Relaxed structures: In0.375Ga0.625As/AlAs on In0.125Al0.875As(001)

Each layer is strained to the substrate's lattice, and an alloy is one quasirandom cell.

A superlattice of the two layers (Al24As48Ga15In9), relaxed in r2SCAN:
96
Lattice="8.0865 0 0 0 8.0865 0 0 0 34.5791" pbc="T T T"
Ga 0 4.091 0.689
Ga 4.043 4.081 0.69
Ga 4.043 8.041 0.703
In 0 8.057 0.751
As 2.024 4.133 2.091
As 6.062 4.133 2.091
As 2.141 7.99 2.22
As 5.945 7.99 2.22
In 2.066 2.059 3.664
In 6.02 2.059 3.664
Ga 2.061 6.019 3.654
Ga 6.026 6.019 3.654
As 0 6.055 5.007
As 4.043 5.954 5.136
As 0 2.01 5.197
As 4.043 2.129 5.326
In 0 4.083 6.722
Ga 4.043 4.088 6.738
In 0 8.028 6.728
In 4.043 8.041 6.73
As 2.123 4.065 8.243
As 5.963 4.065 8.243
As 2.023 8.079 8.361
As 6.064 8.079 8.361
Ga 2.059 2.065 9.694
Ga 6.028 2.065 9.694
Ga 2.058 6.036 9.692
Ga 6.028 6.036 9.692
As 0 5.961 11.009
As 0 2.142 11.052
As 4.043 6.063 11.131
As 4.043 2.027 11.176
Ga 0 4.084 12.544
In 0 8.069 12.517
Ga 4.043 4.076 12.565
Ga 4.043 8.055 12.565
As 2.017 4.132 13.958
As 6.069 4.132 13.958
As 2.104 8 14.034
As 5.982 8 14.034
In 2.038 2.043 15.508
In 6.049 2.043 15.509
Ga 2.036 6.047 15.492
Ga 6.05 6.047 15.492
As 4.043 6.042 16.941
As 0 6.061 16.91
As 0 2.022 17.104
As 4.043 2.033 17.138
Al 0 4.082 18.4
Al 4.043 4.082 18.435
Al 0 8.043 18.394
Al 4.043 8.04 18.403
As 2.013 4.069 19.818
As 6.074 4.069 19.818
As 2.019 8.055 19.805
As 6.067 8.055 19.805
Al 2.019 2.016 21.188
Al 6.068 2.016 21.188
Al 2.018 6.064 21.239
Al 6.068 6.064 21.239
As 0 2.018 22.601
As 4.043 2.019 22.597
As 0 6.064 22.637
As 4.043 6.063 22.632
Al 0 0.005 24.019
Al 4.043 0.005 24.018
Al 0 4.034 24.02
Al 4.043 4.034 24.018
As 2.02 0.001 25.42
As 6.066 0.001 25.42
As 2.021 4.038 25.424
As 6.065 4.038 25.424
Al 2.019 2.017 26.824
Al 6.067 2.017 26.824
Al 2.019 6.066 26.825
Al 6.067 6.066 26.825
As 0 2.018 28.228
As 4.043 2.012 28.215
As 0 6.065 28.238
As 4.043 6.073 28.226
Al 0 0.006 29.641
Al 4.043 0.006 29.638
Al 0 4.035 29.635
Al 4.043 4.035 29.602
As 2.023 0.013 31.048
As 6.064 0.013 31.048
As 2.04 4.028 31.017
As 6.046 4.028 31.017
Al 2.036 6.051 32.407
Al 6.051 6.051 32.407
Al 2.037 2.035 32.463
Al 6.05 2.035 32.463
As 0 2.107 33.832
As 0 5.992 33.75
As 4.043 6.065 33.818
As 4.043 2.016 33.903
